Relaxed surfaces of CsTi9B12Sb6 (P-31m)

Miller indices refer to the conventional cell with roughly a = 5.3 Å, c = 17.8 Å. A slab's termination, or an adsorbate's site, needn't be the most stable one. Unless it was free, the lattice is the bulk crystal's, which may come from another functional.

A (10-10) slab (36 B, 3 Cs, 18 Sb and 27 Ti atoms), relaxed in r2SCAN+rVV10:
84
Lattice="5.3739 0 0 0 17.5177 0 0 0 28.8143" pbc="T T F"
Sb 1.706 5.113 7.868
Sb 3.668 12.404 7.868
Ti 0.024 2.847 8.213
Ti 5.35 14.671 8.213
Ti 0 0 8.342
B 1.811 1.496 8.346
B 3.575 1.533 8.328
B 1.799 15.985 8.328
B 3.563 16.021 8.346
Cs 2.687 8.759 9.061
Sb 4.448 5.322 9.232
Sb 0.926 12.196 9.232
Ti 2.701 3.053 9.695
Ti 2.673 14.465 9.695
B 0.896 1.58 9.849
B 4.48 1.557 9.84
B 4.478 15.937 9.849
B 0.894 15.96 9.84
Ti 2.687 0 9.859
Sb 1.684 5.458 10.994
Sb 3.69 12.06 10.994
Ti 5.359 3.137 11.333
Ti 0.015 14.381 11.333
Ti 0 0 11.403
B 1.786 1.606 11.361
B 3.58 1.635 11.355
B 1.794 15.883 11.355
B 3.588 15.912 11.361
Sb 4.424 5.435 12.779
Sb 0.95 12.083 12.779
Ti 2.687 0 12.91
B 0.893 1.644 12.885
B 4.47 1.624 12.881
Ti 2.678 3.161 12.858
Ti 2.696 14.357 12.858
B 0.904 15.894 12.881
B 4.481 15.873 12.885
Ti 0 0 14.407
B 1.785 1.626 14.407
B 3.578 1.65 14.407
Ti 5.372 3.155 14.407
Sb 1.794 5.443 14.407
Cs 0 8.759 14.407
Sb 3.58 12.075 14.407
Ti 0.002 14.363 14.407
B 1.796 15.867 14.407
B 3.589 15.892 14.407
Ti 2.687 0 15.904
B 0.893 1.644 15.929
B 4.47 1.624 15.933
B 0.904 15.894 15.933
B 4.481 15.873 15.929
Ti 2.678 3.161 15.956
Sb 4.424 5.435 16.036
Sb 0.95 12.083 16.036
Ti 2.696 14.357 15.956
Ti 0 0 17.411
B 1.786 1.606 17.453
B 3.58 1.635 17.46
Ti 5.359 3.137 17.482
Ti 0.015 14.381 17.482
B 1.794 15.883 17.46
B 3.588 15.912 17.453
Sb 1.684 5.458 17.82
Sb 3.69 12.06 17.82
Ti 2.687 0 18.955
B 0.896 1.58 18.965
B 4.48 1.557 18.974
B 4.478 15.937 18.965
B 0.894 15.96 18.974
Ti 2.701 3.053 19.119
Ti 2.673 14.465 19.119
Sb 4.448 5.322 19.583
Sb 0.926 12.196 19.583
Cs 2.687 8.759 19.753
Ti 0 0 20.473
B 1.811 1.496 20.468
B 3.575 1.533 20.486
B 1.799 15.985 20.486
B 3.563 16.021 20.468
Ti 0.024 2.847 20.601
Ti 5.35 14.671 20.601
Sb 1.706 5.113 20.947
Sb 3.668 12.404 20.947

A (11-24) slab (60 B, 5 Cs, 30 Sb and 45 Ti atoms), relaxed in r2SCAN+rVV10 with the first 46 atoms held:
140
Lattice="9.3079 0 0 0 20.552 0 0 0 27.5568" pbc="T T F"
Ti 4.654 4.06 12.149
B 0 2.291 12.184
B 3.103 2.291 12.184
B 6.205 2.291 12.184
Ti 1.551 4.059 12.15
Ti 7.757 4.059 12.15
Sb 1.563 6.936 12.478
Sb 4.654 6.947 12.496
Sb 7.745 6.936 12.478
Sb 0 15.01 12.77
Sb 3.091 15.021 12.788
Sb 6.217 15.021 12.788
Ti 0 17.897 13.117
Ti 3.103 17.898 13.116
Ti 6.205 17.898 13.116
B 1.551 19.666 13.082
B 4.654 19.666 13.083
B 7.757 19.666 13.082
B 0 3.244 13.701
B 3.103 3.244 13.701
B 6.205 3.244 13.701
Ti 1.551 1.405 13.778
Ti 4.654 1.405 13.778
Ti 7.757 1.405 13.778
Cs 4.654 11.681 13.778
B 0 20.118 13.856
B 3.103 20.118 13.856
B 6.205 20.118 13.856
Ti 0 5.466 14.44
Ti 3.103 5.464 14.44
Ti 6.205 5.464 14.44
B 1.551 3.696 14.474
B 4.654 3.696 14.474
B 7.757 3.696 14.474
Sb 3.091 8.341 14.769
Sb 6.217 8.341 14.769
Sb 0 8.352 14.786
Sb 1.563 16.426 15.078
Sb 4.654 16.415 15.061
Sb 7.745 16.426 15.078
B 0 0.519 15.373
B 3.103 0.519 15.373
B 6.205 0.519 15.373
Ti 1.551 19.303 15.407
Ti 4.654 19.302 15.407
Ti 7.757 19.303 15.407
Sb 1.555 13.43 6.953
Sb 4.657 13.381 7.009
Sb 7.76 13.403 6.978
Ti 0 15.548 8.172
Ti 3.109 15.537 8.19
Ti 6.207 15.525 8.209
B 1.554 17.056 8.584
B 4.657 17.054 8.585
B 7.755 17.053 8.585
Cs 5.844 8.536 8.914
B 0.001 17.511 9.224
B 3.105 17.511 9.224
B 6.205 17.51 9.225
B -0.001 0.462 9.277
B 3.102 0.461 9.278
B 6.205 0.46 9.278
Ti 1.551 19.326 9.318
Ti 4.654 19.324 9.321
Ti 7.756 19.324 9.319
Sb 1.539 5.119 9.498
Sb 4.627 5.056 9.459
Sb 7.756 5.097 9.478
B 1.55 1 9.808
B 4.653 0.999 9.808
B 7.756 1 9.808
Sb 1.567 13.733 9.852
Sb 4.66 13.69 9.894
Sb 7.759 13.702 9.87
Ti 0.001 2.719 9.955
Ti 3.097 2.713 9.955
Ti 6.205 2.711 9.954
Ti 1.552 16.536 10.813
Ti 4.655 16.532 10.822
Ti 7.758 16.533 10.817
B 0 18.329 10.795
B 3.104 18.329 10.795
B 6.205 18.328 10.797
B 1.55 1.858 11.434
B 4.653 1.859 11.432
B 7.757 1.859 11.432
Cs 0.302 10.43 11.485
Ti 0 0.041 11.564
Ti 3.102 0.041 11.565
Ti 6.206 0.04 11.565
B 1.552 18.752 11.574
B 4.654 18.752 11.575
B 7.757 18.752 11.574
Ti 0 2.769 15.993
Ti 3.102 2.77 15.992
Ti 6.206 2.77 15.992
B 1.551 4.61 15.983
B 4.654 4.61 15.982
B 7.757 4.611 15.983
B 1.551 0.951 16.125
B 4.655 0.951 16.125
B 7.758 0.952 16.123
Cs 9.008 12.934 16.074
Ti 1.551 6.829 16.74
Ti 4.654 6.83 16.735
Ti 7.756 6.826 16.744
B 0 5.033 16.762
B 3.103 5.035 16.76
B 6.204 5.033 16.761
Ti -0.001 0.091 17.601
Ti 3.103 0.099 17.603
Ti 6.212 0.097 17.602
B 1.552 1.811 17.749
B 4.655 1.811 17.749
B 7.758 1.811 17.749
Sb 7.741 9.63 17.704
Sb 1.55 9.66 17.686
Sb 4.648 9.673 17.662
Sb 7.77 18.243 18.059
Sb 1.554 18.265 18.079
Sb 4.683 18.306 18.098
Ti 1.552 4.038 18.238
Ti 4.654 4.038 18.236
Ti 7.757 4.037 18.239
B 0.001 2.349 18.28
B 3.104 2.35 18.278
B 6.206 2.349 18.279
B 0 5.852 18.333
B 3.103 5.853 18.331
B 6.203 5.852 18.333
Cs 3.467 14.827 18.646
B 1.553 6.309 18.972
B 4.651 6.308 18.971
B 7.754 6.306 18.973
Ti 3.102 7.838 19.347
Ti 0 7.815 19.384
Ti 6.2 7.826 19.366
Sb 4.651 9.982 20.547
Sb 7.754 9.932 20.603
Sb 1.548 9.96 20.577

A (10-11) slab (36 B, 3 Cs, 18 Sb and 27 Ti atoms), relaxed in r2SCAN+rVV10 with the first 38 atoms held:
84
Lattice="5.3739 0 0 2.687 18.1253 0 0 0 31.133" pbc="T T F"
Ti 2.687 15.735 12.562
Sb 3.589 10.121 12.688
B 4.478 17.271 12.97
B 6.27 17.289 12.975
Ti 5.374 12.328 13.262
Ti 5.374 0.621 13.362
B 7.165 13.783 13.649
B 3.583 13.801 13.653
Sb 1.805 2.823 13.947
Ti 5.374 15.337 14.061
Sb 6.276 9.729 14.164
B 3.583 16.891 14.474
B 7.165 16.873 14.469
Cs 5.374 6.075 14.811
Ti 2.687 11.93 14.761
Ti 2.687 0.221 14.861
B 4.478 13.385 15.148
B 6.269 13.403 15.153
Sb 4.471 2.422 15.458
Ti 2.687 14.939 15.561
Sb 3.569 9.327 15.675
B 4.478 16.474 15.969
B 6.27 16.493 15.974
Ti 5.374 11.53 16.26
Ti 2.687 17.948 16.36
B 7.165 12.986 16.647
B 3.583 13.005 16.652
Sb 1.784 2.03 16.934
Ti 5.374 14.54 17.06
Sb 6.276 8.926 17.186
B 3.583 16.095 17.473
B 7.165 16.076 17.468
Ti 2.687 11.133 17.76
Ti 5.374 17.551 17.86
B 4.478 12.588 18.146
B 6.269 12.606 18.151
Sb 4.492 1.628 18.445
Ti 2.687 14.142 18.559
Sb 6.357 11.583 7.976
Ti 2.666 13.746 8.82
Sb 3.626 11.076 9.235
B 4.488 15.004 9.246
B 6.252 15.032 9.274
Ti 2.69 16.509 9.654
B 4.507 17.985 10.049
B 6.266 18.033 10.045
Cs 3.921 7.096 10.175
Ti 5.364 13.192 10.202
Ti 5.419 1.209 10.287
Sb 1.678 3.511 10.521
B 3.582 14.61 10.704
B 7.166 14.586 10.707
Sb 6.359 10.524 10.856
Ti 5.378 16.128 11.097
B 7.17 17.644 11.498
B 3.589 17.66 11.511
Ti 2.701 1.023 11.768
Ti 2.698 12.711 11.776
Sb 4.477 3.327 11.976
B 4.478 14.159 12.16
B 6.274 14.187 12.173
B 4.474 15.689 18.948
B 6.269 15.718 18.961
Sb 3.567 8.459 19.092
Ti 2.676 17.162 19.343
Ti 5.359 10.739 19.352
B 3.577 12.237 19.624
B 7.16 12.221 19.61
Ti 5.37 13.751 20.024
Sb 1.705 1.22 20.242
B 3.582 15.292 20.413
B 7.166 15.267 20.417
Cs 3.581 4.821 20.489
Sb 6.36 8.255 20.536
Ti 2.644 10.548 20.834
Ti 5.384 16.685 20.918
B 4.482 11.848 21.078
B 6.241 11.897 21.072
Ti 2.684 13.371 21.468
B 4.494 14.847 21.847
Sb 4.433 0.69 21.87
B 6.259 14.875 21.875
Ti 2.707 16.135 22.298
Sb 1.701 0.177 23.129

A (10-11) slab (60 B, 5 Cs, 30 Sb and 45 Ti atoms), relaxed in r2SCAN+rVV10 with the first 38 atoms held:
140
Lattice="5.3739 0 0 2.687 18.1253 0 0 0 40.1288" pbc="T T F"
Ti 5.374 14.54 17.06
Sb 6.276 8.926 17.186
B 3.583 16.095 17.473
B 7.165 16.076 17.468
Ti 2.687 11.133 17.76
Ti 5.374 17.551 17.86
B 4.478 12.588 18.146
B 6.269 12.606 18.151
Sb 4.492 1.628 18.445
Ti 2.687 14.142 18.559
Sb 3.589 8.534 18.662
B 4.478 15.678 18.967
B 6.27 15.696 18.972
Cs 2.687 4.88 19.309
Ti 5.374 10.735 19.259
Ti 2.687 17.151 19.359
B 7.165 12.19 19.646
B 3.583 12.208 19.651
Sb 1.784 1.227 19.956
Ti 5.374 13.744 20.059
Sb 6.256 8.132 20.173
B 3.583 15.298 20.472
B 7.165 15.279 20.467
Ti 2.687 10.335 20.758
Ti 5.374 16.753 20.858
B 4.478 11.791 21.145
B 6.27 11.81 21.15
Sb 4.471 0.835 21.432
Ti 2.687 13.345 21.558
Sb 3.589 7.731 21.684
B 4.478 14.881 21.966
B 6.27 14.9 21.971
Ti 5.374 9.938 22.258
Ti 2.687 16.356 22.358
B 1.791 11.393 22.644
B 3.583 11.412 22.649
Sb 1.805 0.433 22.943
Ti 5.374 12.947 23.057
Sb 6.384 11.719 7.849
Ti 2.674 13.779 8.857
Sb 3.675 11.124 9.091
B 4.493 15.026 9.308
B 6.252 15.051 9.33
Ti 2.694 16.504 9.709
Cs 3.612 7.164 9.943
B 4.511 17.956 10.095
B 6.27 17.99 10.093
Ti 5.367 13.196 10.236
Ti 5.407 1.173 10.31
Sb 1.626 3.465 10.275
Sb 6.41 10.55 10.691
B 3.586 14.61 10.761
B 7.167 14.586 10.761
Ti 5.381 16.115 11.175
B 3.593 17.647 11.571
B 7.173 17.629 11.559
Ti 2.706 1.003 11.802
Sb 4.36 3.394 11.76
Ti 2.7 12.7 11.793
B 4.482 14.148 12.207
B 6.274 14.17 12.219
Sb 3.65 10.134 12.504
Ti 2.69 15.713 12.665
B 4.484 17.275 13.04
B 6.274 17.299 13.042
Ti 5.37 12.293 13.282
Ti 5.374 0.622 13.411
Sb 1.693 2.937 13.595
B 7.166 13.749 13.689
B 3.587 13.765 13.69
Sb 6.309 9.738 13.977
Ti 5.379 15.32 14.125
Cs 5.214 6.098 14.533
B 3.587 16.9 14.526
B 7.167 16.885 14.517
Ti 2.69 11.9 14.776
Ti 2.694 0.236 14.904
B 4.481 13.356 15.168
B 6.273 13.379 15.173
Sb 4.424 2.489 15.312
Sb 3.583 9.339 15.579
Ti 2.689 14.926 15.59
B 4.478 16.479 15.992
B 6.272 16.501 15.997
Ti 5.381 11.502 16.27
Ti 2.685 17.965 16.395
B 3.588 12.993 16.663
B 7.166 12.97 16.654
Sb 1.753 2.119 16.776
Sb 6.3 7.257 23.318
B 3.581 14.519 23.461
B 7.16 14.496 23.452
Ti 2.688 9.526 23.726
Ti 5.364 15.986 23.845
B 4.476 10.99 24.121
B 6.27 11.011 24.126
Cs 5.517 3.592 24.246
Sb 4.448 0.02 24.549
Ti 2.685 12.565 24.526
Sb 3.605 6.875 24.819
B 4.475 14.114 24.942
B 6.268 14.136 24.946
Ti 5.365 9.129 25.22
Ti 2.687 15.594 25.336
B 1.787 10.593 25.593
B 3.583 10.61 25.602
Ti 5.371 12.176 25.991
Sb 4.438 17.799 26.125
B 3.582 13.748 26.425
B 7.161 13.732 26.423
Sb 1.046 6.42 26.573
Ti 2.694 8.753 26.718
Ti 5.374 15.21 26.827
B 4.477 10.203 27.079
B 6.267 10.227 27.08
Ti 2.685 11.789 27.451
Sb 7.109 17.357 27.605
B 4.475 13.331 27.894
B 6.267 13.354 27.905
Sb 3.69 6.018 28.297
Ti 5.358 8.387 28.324
Ti 2.675 14.798 28.314
B 1.785 9.862 28.551
B 3.578 9.881 28.564
Ti 5.37 11.393 28.942
B 3.582 12.92 29.353
B 7.164 12.896 29.353
Sb 4.33 16.947 29.397
Cs 3.69 2.384 29.775
Sb 1.049 5.921 29.786
Ti 2.659 8.215 29.814
Ti 5.384 14.311 29.873
B 4.482 9.522 30.032
B 6.241 9.558 30.028
Ti 2.683 11.008 30.412
B 4.496 12.46 30.785
B 6.257 12.485 30.808
Sb 7.071 16.402 30.999
Ti 2.7 13.736 31.253
Sb 4.363 15.799 32.245

A (20-21) slab (60 B, 5 Cs, 30 Sb and 45 Ti atoms), relaxed in r2SCAN+rVV10 with the first 53 atoms held:
140
Lattice="5.3739 0 0 2.687 35.3431 0 0 0 28.577" pbc="T T F"
B 1.791 18.123 12.197
B 3.583 18.142 12.199
Ti 2.687 31.029 12.346
Ti 5.374 19.635 12.398
B 4.478 32.523 12.545
B 6.27 32.542 12.547
Sb 1.784 21.894 12.71
Sb 0.903 10.998 12.803
Ti 2.687 34.117 12.757
B 1.791 0.349 12.966
B 3.583 0.368 12.968
Ti 2.687 13.257 13.115
Ti 5.374 1.862 13.167
B 4.478 14.75 13.314
B 6.269 14.769 13.316
Sb 1.805 4.121 13.467
Ti 2.687 16.344 13.525
Sb 3.589 28.564 13.596
B 4.478 17.919 13.735
B 6.27 17.938 13.737
Cs 5.374 7.457 13.91
Ti 2.687 19.43 13.935
Ti 5.374 30.827 13.884
B 3.583 32.338 14.085
B 7.165 32.319 14.083
Sb 4.471 21.692 14.224
Ti 5.374 33.913 14.294
Sb 3.569 10.792 14.353
B 4.478 0.145 14.504
B 0.896 0.164 14.506
Ti 2.687 1.657 14.704
Ti 5.374 13.051 14.653
B 1.791 14.546 14.852
B 3.583 14.564 14.854
Sb 4.471 3.916 15.016
Ti 5.374 16.139 15.063
Sb 6.276 28.363 15.11
B 1.791 17.715 15.273
B 3.583 17.733 15.275
Ti 2.687 30.622 15.422
Ti 5.374 19.228 15.473
B 4.478 32.115 15.62
B 6.269 32.134 15.623
Sb 1.805 21.487 15.774
Ti 2.687 33.709 15.832
Sb 0.903 10.587 15.903
B 4.478 35.284 16.042
B 6.27 35.303 16.044
Ti 5.374 1.452 16.242
Ti 2.687 12.849 16.191
Cs 5.374 24.822 16.217
B 4.478 14.341 16.389
B 6.269 14.36 16.392
Sb 3.679 11.837 7.945
Ti 5.349 14.086 8.538
Sb 6.331 29.466 8.698
B 1.798 15.38 8.803
B 3.559 15.413 8.822
Ti 5.375 16.913 9.009
Cs 4.081 7.732 9.149
B 1.823 18.412 9.211
B 3.577 18.448 9.2
Ti 5.414 19.769 9.245
Sb 1.7 22.038 9.187
Sb 0.946 11.469 9.272
Ti 2.656 31.706 9.267
B 4.483 33.006 9.556
B 6.242 33.036 9.577
Sb 1.618 4.309 9.777
Ti 2.685 34.529 9.763
B 1.816 0.684 9.968
B 3.57 0.725 9.964
Ti 5.404 2.045 10.013
Ti 2.667 13.709 9.991
Sb 3.61 29.148 9.984
B 4.474 15.155 10.305
B 6.265 15.181 10.302
Ti 2.688 16.726 10.507
Sb 4.507 22.067 10.637
B 4.487 18.281 10.696
B 6.274 18.302 10.705
Ti 5.361 31.307 10.728
Ti 2.701 19.797 10.765
Cs 2.637 25.473 10.868
Sb 3.673 11.173 10.965
B 3.575 32.778 11.045
B 7.163 32.753 11.051
Sb 4.423 4.37 11.334
Ti 5.373 34.329 11.266
B 4.477 0.542 11.457
B 0.896 0.559 11.467
Ti 2.683 2.07 11.539
Ti 5.388 13.443 11.602
B 1.791 14.925 11.798
B 3.585 14.951 11.803
Sb 6.298 28.774 11.866
Ti 5.374 16.532 12.044
Ti 2.686 15.943 16.543
Sb 1.72 3.718 16.68
B 4.475 17.522 16.785
B 6.269 17.549 16.791
Ti 2.674 19.028 16.993
Ti 5.373 30.437 17.052
B 7.165 31.936 17.121
B 3.581 31.955 17.133
Sb 3.596 28.163 17.223
Ti 5.375 33.509 17.318
B 3.588 35.083 17.539
B 7.173 35.06 17.545
Sb 4.387 21.301 17.68
Ti 5.356 12.674 17.814
Ti 2.703 1.199 17.859
Sb 3.586 10.375 17.922
B 1.786 14.169 17.882
B 3.574 14.19 17.89
Ti 5.371 15.738 18.081
B 1.795 17.281 18.287
B 3.584 17.309 18.284
Sb 4.479 3.362 18.639
Ti 5.391 18.745 18.602
Ti 2.657 30.459 18.578
B 4.491 31.785 18.627
B 6.244 31.821 18.616
Sb 6.373 28.201 18.684
Ti 2.688 33.312 18.828
B 4.508 34.798 19.013
B 6.263 34.837 19.032
Cs 2.406 6.718 19.075
Ti 5.405 0.78 19.333
Ti 2.649 12.688 19.326
Sb 1.753 20.979 19.305
Sb 0.974 10.409 19.352
B 4.483 14.009 19.385
B 6.239 14.047 19.376
Ti 2.685 15.544 19.58
B 4.499 17.041 19.765
B 6.26 17.069 19.785
Sb 1.712 2.925 20.021
Ti 2.706 18.365 20.056
Sb 4.4 20.605 20.625

A (2-1-12) slab (60 B, 5 Cs, 30 Sb and 45 Ti atoms), relaxed in r2SCAN+rVV10 with the first 50 atoms held:
140
Lattice="9.3079 0 0 0 18.3234 0 0 0 28.8338" pbc="T T F"
B 0 0.487 12.087
B 3.103 0.487 12.087
B 6.205 0.487 12.087
Ti 0 13.769 12.414
Ti 3.103 13.771 12.414
Ti 6.205 13.771 12.414
Sb 1.563 11.326 12.608
Sb 4.654 11.332 12.589
Sb 7.745 11.326 12.608
B 1.551 0.206 12.937
B 4.654 0.206 12.937
B 7.757 0.206 12.937
Cs 4.654 7.586 13.328
Ti 0 16.747 13.328
Ti 3.103 16.747 13.328
Ti 6.205 16.747 13.328
B 1.551 14.966 13.718
B 4.654 14.966 13.718
B 7.757 14.966 13.718
Sb 1.563 3.846 14.047
Sb 7.745 3.846 14.047
Sb 4.654 3.84 14.066
Ti 0 1.402 14.241
Ti 3.103 1.401 14.241
Ti 6.205 1.401 14.241
B 0 14.685 14.569
B 3.103 14.685 14.569
B 6.205 14.685 14.569
B 1.551 18.022 14.655
B 4.654 18.022 14.655
B 7.757 18.022 14.655
Ti 1.551 12.983 14.983
Ti 4.654 12.981 14.983
Ti 7.757 12.983 14.983
Sb 0 10.544 15.158
Sb 3.091 10.538 15.177
Sb 6.217 10.538 15.177
B 0 17.741 15.506
B 3.103 17.741 15.506
B 6.205 17.741 15.506
Cs 0 6.798 15.896
Ti 1.551 15.959 15.896
Ti 4.654 15.959 15.896
Ti 7.757 15.959 15.896
B 0 14.178 16.287
B 3.103 14.178 16.287
B 6.205 14.178 16.287
Sb 0 3.051 16.635
Sb 3.091 3.058 16.616
Sb 6.217 3.058 16.616
Sb 4.654 1.797 7.128
Sb 1.373 4.447 7.302
Sb 7.935 4.447 7.302
Cs 4.654 6.418 7.555
Ti 0 18.138 8.397
Ti 3.088 18.128 8.367
Ti 6.22 18.128 8.367
B 1.546 16.534 8.74
B 7.762 16.534 8.74
B 4.654 16.533 8.761
Ti 2.923 2.805 9.046
Ti 6.385 2.805 9.046
Ti 0 2.757 9.065
B 0 16.177 9.423
B 3.104 16.17 9.417
B 6.204 16.17 9.417
B 1.54 1.141 9.565
B 7.768 1.141 9.565
B 4.654 1.205 9.553
Sb 0 12.228 9.673
Sb 3.1 12.194 9.693
Sb 6.208 12.194 9.693
Ti 1.556 14.539 9.944
Ti 4.654 14.535 9.942
Ti 7.752 14.539 9.944
Cs 0 8.429 10.311
B 0 0.913 10.406
B 3.103 0.939 10.376
B 6.205 0.939 10.376
Ti 1.551 17.507 10.848
Ti 4.654 17.521 10.835
Ti 7.757 17.507 10.848
Sb 3.123 4.694 10.971
Sb 6.185 4.694 10.971
Sb 0 4.582 11.135
B 0 15.716 11.184
B 3.103 15.719 11.183
B 6.205 15.719 11.183
Ti 4.654 2.211 11.645
Ti 1.556 2.185 11.667
Ti 7.752 2.185 11.667
B 1.552 15.457 12.022
B 4.654 15.461 12.021
B 7.756 15.457 12.022
Ti 1.551 0.646 16.792
Ti 4.654 0.648 16.794
Ti 7.757 0.646 16.792
B 1.55 13.877 17.108
B 4.654 13.887 17.108
B 7.758 13.877 17.108
B 0 17.258 17.201
B 3.102 17.261 17.199
B 6.205 17.261 17.199
Ti 0 12.177 17.523
Ti 3.11 12.171 17.531
Ti 6.198 12.171 17.531
B 1.552 16.998 18.055
B 4.654 17 18.054
B 7.756 16.998 18.055
Sb 1.568 9.706 18.16
Sb 7.74 9.706 18.16
Sb 4.654 9.804 18.242
Ti 0 15.184 18.383
Ti 3.103 15.191 18.375
Ti 6.205 15.191 18.375
B 1.55 13.444 18.833
B 7.758 13.444 18.833
B 4.654 13.459 18.821
Ti 0 18.273 19.267
Ti 3.096 18.281 19.252
Ti 6.212 18.281 19.252
Sb 1.546 2.28 19.515
Sb 4.654 2.264 19.527
Sb 7.762 2.28 19.515
B 0 13.117 19.584
B 3.1 13.144 19.558
B 6.208 13.144 19.558
B 1.555 16.514 19.8
B 4.654 16.514 19.794
B 7.753 16.514 19.8
Cs 4.654 6.325 20.072
Ti 1.585 11.693 20.207
Ti 7.723 11.693 20.207
Ti 4.654 11.757 20.266
B 0 16.314 20.261
B 3.104 16.322 20.266
B 6.204 16.322 20.266
Sb 0 9.384 20.78
Sb 3.251 10.09 21.99
Sb 6.057 10.09 21.99

A (2-1-13) slab (60 B, 5 Cs, 30 Sb and 45 Ti atoms), relaxed in r2SCAN+rVV10 with the first 43 atoms held:
140
Lattice="9.3079 0 0 4.6539 19.2833 0 0 0 28.4353" pbc="T T F"
Sb 9.308 4.146 12.085
Sb 3.091 4.154 12.066
Sb 6.217 4.154 12.066
B 4.654 19.246 12.117
B 7.757 19.246 12.117
B 10.859 19.246 12.117
B 6.205 18.855 12.922
B 9.308 18.855 12.922
B 12.411 18.855 12.922
Ti 4.654 17.037 13.072
Ti 7.757 17.037 13.072
Ti 10.859 17.037 13.072
B 6.205 15.219 13.221
B 9.308 15.219 13.221
B 12.411 15.219 13.221
B 4.654 14.827 14.027
B 7.757 14.827 14.027
B 10.859 14.827 14.027
Sb 4.654 10.645 14.059
Sb 7.745 10.636 14.078
Sb 10.871 10.636 14.078
Ti 6.205 13.085 14.211
Ti 9.308 13.084 14.211
Ti 12.41 13.085 14.211
Cs 4.654 6.834 14.292
Ti 3.103 0.582 14.373
Ti 6.205 0.582 14.373
Ti 9.308 0.584 14.374
Sb 1.563 3.031 14.507
Sb 4.654 3.022 14.526
Sb 7.745 3.031 14.507
B 6.205 18.123 14.558
B 9.308 18.123 14.558
B 12.411 18.123 14.558
B 4.654 17.732 15.363
B 7.757 17.732 15.363
B 10.859 17.732 15.363
Ti 6.205 15.914 15.513
Ti 9.308 15.914 15.513
Ti 12.41 15.914 15.513
B 4.654 14.096 15.662
B 7.757 14.096 15.662
B 10.859 14.096 15.662
Sb 4.654 4.568 7.985
Ti 4.654 19.149 8.395
Ti 7.764 19.132 8.395
Ti 10.852 19.132 8.395
B 6.205 17.502 8.5
B 9.308 17.491 8.5
B 12.411 17.502 8.5
Sb 4.654 13.061 8.817
Sb 7.751 13.06 8.793
Sb 10.865 13.06 8.793
Cs 4.654 9.027 8.887
B 4.654 17.042 9.12
B 7.755 17.036 9.121
B 10.861 17.036 9.121
Sb 1.936 5.124 9.277
Sb 7.372 5.124 9.277
Ti 6.204 15.339 9.406
Ti 9.308 15.338 9.4
Ti 12.411 15.339 9.406
Ti 3.157 2.698 9.54
Ti 6.151 2.698 9.54
Ti 9.308 2.814 9.638
B 4.654 0.992 9.742
B 1.55 1.06 9.712
B 7.758 1.06 9.712
B 3.097 0.645 10.521
B 6.211 0.645 10.521
B 9.308 0.679 10.509
Ti 9.308 18.14 10.717
Ti 6.202 18.15 10.71
Ti 12.414 18.15 10.71
B 4.654 16.322 10.807
B 7.755 16.32 10.805
B 10.861 16.32 10.805
Cs 9.308 7.966 11.427
Sb 9.308 11.823 11.427
Sb 3.083 11.764 11.516
Sb 6.225 11.764 11.516
B 6.204 15.936 11.6
B 9.308 15.935 11.598
B 12.412 15.936 11.6
Ti 4.654 14.193 11.751
Ti 7.756 14.201 11.752
Ti 10.86 14.201 11.752
Ti 4.654 1.708 11.938
Ti 1.548 1.686 11.967
Ti 7.76 1.686 11.967
B 6.207 13.687 16.434
B 9.308 13.676 16.433
B 12.408 13.687 16.434
Ti 4.654 11.918 16.634
Ti 7.754 11.938 16.609
Ti 10.862 11.938 16.609
Sb 9.308 9.417 16.818
Ti 6.208 18.789 16.806
Ti 9.308 18.797 16.813
Ti 12.407 18.789 16.806
Sb 3.094 9.401 16.989
Sb 6.214 9.401 16.989
B 4.654 17.031 16.981
B 7.757 17.029 16.983
B 10.858 17.029 16.983
Sb 3.09 1.893 17.102
Sb 6.218 1.893 17.102
Sb 9.308 1.865 17.115
Cs 9.308 5.684 17.276
B 9.308 16.648 17.791
B 6.206 16.653 17.791
B 12.41 16.653 17.791
Ti 4.654 14.814 17.864
Ti 7.76 14.802 17.869
Ti 10.856 14.802 17.869
B 6.215 13.026 18.072
B 9.308 12.991 18.096
B 12.401 13.026 18.072
B 4.654 12.649 18.761
B 7.77 12.572 18.789
B 10.846 12.572 18.789
Ti 9.308 10.975 19.068
Ti 4.654 17.74 19.157
Ti 7.754 17.723 19.173
Ti 10.862 17.723 19.173
Ti 3.152 11.168 19.256
Ti 6.156 11.168 19.256
B 6.204 15.921 19.45
B 9.308 15.904 19.44
B 12.412 15.921 19.45
Cs 4.654 4.627 19.744
Sb 2.182 8.616 19.685
Sb 7.126 8.616 19.685
Sb 1.554 0.703 19.803
Sb 4.654 0.669 19.825
Sb 7.754 0.703 19.803
B 4.654 15.662 19.889
B 7.755 15.652 19.886
B 10.86 15.652 19.886
Sb 4.654 9.419 21.04
